Relaxed surfaces of TiV3C (Pnma)

Miller indices refer to the conventional cell with roughly a = 7.7 Å, b = 3.1 Å, c = 10.4 Å. A slab's termination, or an adsorbate's site, needn't be the most stable one. Unless it was free, the lattice is the bulk crystal's, which may come from another functional.

A (101) slab with H added as an adsorbate (C16HTi16V48), relaxed in RPBE with the first 56 atoms held:
81
Lattice="6.1408 0 0 0 13.0073 0 0 0 26.3417" pbc="T T F"
V 0.768 5.634 6.18
V 3.838 5.634 6.18
V 0.768 12.563 6.573
V 3.838 12.563 6.573
Ti 0.768 2.983 6.847
Ti 3.838 2.983 6.847
Ti 0.768 8.937 7.039
Ti 3.838 8.937 7.039
C 2.303 4.64 7.306
C 5.373 4.64 7.306
V 2.303 6.883 7.692
V 5.373 6.883 7.692
V 2.303 11.142 7.868
V 5.373 11.142 7.868
V 2.303 0.766 7.975
V 5.373 0.766 7.975
V 0.768 5.145 8.734
V 3.838 5.145 8.734
C 2.303 8.927 8.734
C 5.373 8.927 8.734
C 0.768 12.43 8.818
C 3.838 12.43 8.818
V 2.303 3.298 9.066
V 5.373 3.298 9.066
V 0.768 10.276 9.534
V 3.838 10.276 9.534
V 0.768 7.608 9.598
V 3.838 7.608 9.598
V 0.768 1.455 9.872
V 3.838 1.455 9.872
C 0.768 3.726 10.555
C 3.838 3.726 10.555
Ti 2.303 12.369 10.625
Ti 5.373 12.369 10.625
Ti 2.303 5.473 11.036
Ti 5.373 5.473 11.036
V 2.303 8.933 11.06
V 5.373 8.933 11.06
V 2.303 2.508 11.572
V 5.373 2.508 11.572
V 0.768 10.5 12.27
V 3.838 10.5 12.27
V 0.768 4.074 12.782
V 3.838 4.074 12.782
Ti 0.768 7.534 12.806
Ti 3.838 7.534 12.806
Ti 0.768 0.639 13.217
Ti 3.838 0.639 13.217
C 2.303 9.281 13.286
C 5.373 9.281 13.286
V 2.303 11.552 13.97
V 5.373 11.552 13.97
V 2.303 5.399 14.243
V 5.373 5.399 14.243
V 2.303 2.731 14.308
V 5.373 2.731 14.308
V 0.768 9.71 14.775
V 3.838 9.708 14.774
C 2.298 0.585 15.027
C 5.377 0.585 15.027
C 0.768 4.09 15.086
C 3.838 4.083 15.11
V 2.302 7.866 15.107
V 5.374 7.866 15.106
V 0.768 12.239 15.867
V 3.838 12.244 15.854
V 0.767 1.873 16.013
V 3.838 1.861 15.972
V 0.768 6.123 16.142
V 3.838 6.14 16.139
C 0.767 8.368 16.536
C 3.838 8.377 16.533
Ti 2.305 4.068 16.789
Ti 5.371 4.069 16.789
Ti 2.301 10.025 16.995
Ti 5.375 10.026 16.995
V 2.334 0.382 17.276
V 5.342 0.382 17.276
H 0.767 2.928 17.532
V 2.309 7.377 17.659
V 5.367 7.378 17.66

A (101) slab with H added as an adsorbate (C16HTi16V48), relaxed in RPBE with the first 56 atoms held:
81
Lattice="6.1408 0 0 0 13.0073 0 0 0 26.3417" pbc="T T F"
V 0.768 5.634 6.18
V 3.838 5.634 6.18
V 0.768 12.563 6.573
V 3.838 12.563 6.573
Ti 0.768 2.983 6.847
Ti 3.838 2.983 6.847
Ti 0.768 8.937 7.039
Ti 3.838 8.937 7.039
C 2.303 4.64 7.306
C 5.373 4.64 7.306
V 2.303 6.883 7.692
V 5.373 6.883 7.692
V 2.303 11.142 7.868
V 5.373 11.142 7.868
V 2.303 0.766 7.975
V 5.373 0.766 7.975
V 0.768 5.145 8.734
V 3.838 5.145 8.734
C 2.303 8.927 8.734
C 5.373 8.927 8.734
C 0.768 12.43 8.818
C 3.838 12.43 8.818
V 2.303 3.298 9.066
V 5.373 3.298 9.066
V 0.768 10.276 9.534
V 3.838 10.276 9.534
V 0.768 7.608 9.598
V 3.838 7.608 9.598
V 0.768 1.455 9.872
V 3.838 1.455 9.872
C 0.768 3.726 10.555
C 3.838 3.726 10.555
Ti 2.303 12.369 10.625
Ti 5.373 12.369 10.625
Ti 2.303 5.473 11.036
Ti 5.373 5.473 11.036
V 2.303 8.933 11.06
V 5.373 8.933 11.06
V 2.303 2.508 11.572
V 5.373 2.508 11.572
V 0.768 10.5 12.27
V 3.838 10.5 12.27
V 0.768 4.074 12.782
V 3.838 4.074 12.782
Ti 0.768 7.534 12.806
Ti 3.838 7.534 12.806
Ti 0.768 0.639 13.217
Ti 3.838 0.639 13.217
C 2.303 9.281 13.286
C 5.373 9.281 13.286
V 2.303 11.552 13.97
V 5.373 11.552 13.97
V 2.303 5.399 14.243
V 5.373 5.399 14.243
V 2.303 2.731 14.308
V 5.373 2.731 14.308
V 0.768 9.713 14.769
V 3.838 9.712 14.782
C 2.303 0.58 15.021
C 5.373 0.58 15.021
C 0.768 4.084 15.107
C 3.838 4.084 15.104
V 2.322 7.865 15.132
V 5.354 7.864 15.133
V 0.767 12.249 15.862
V 3.838 12.246 15.866
V 0.768 1.867 15.973
V 3.838 1.87 15.972
V 0.768 6.143 16.136
V 3.838 6.106 16.148
C 0.768 8.397 16.507
C 3.838 8.35 16.597
Ti 2.312 4.075 16.798
Ti 5.364 4.075 16.798
Ti 2.313 10.054 16.982
Ti 5.363 10.053 16.981
V 2.303 0.456 17.268
V 5.373 0.458 17.268
V 2.176 7.411 17.721
V 5.5 7.411 17.721
H 0.768 7.286 18.93
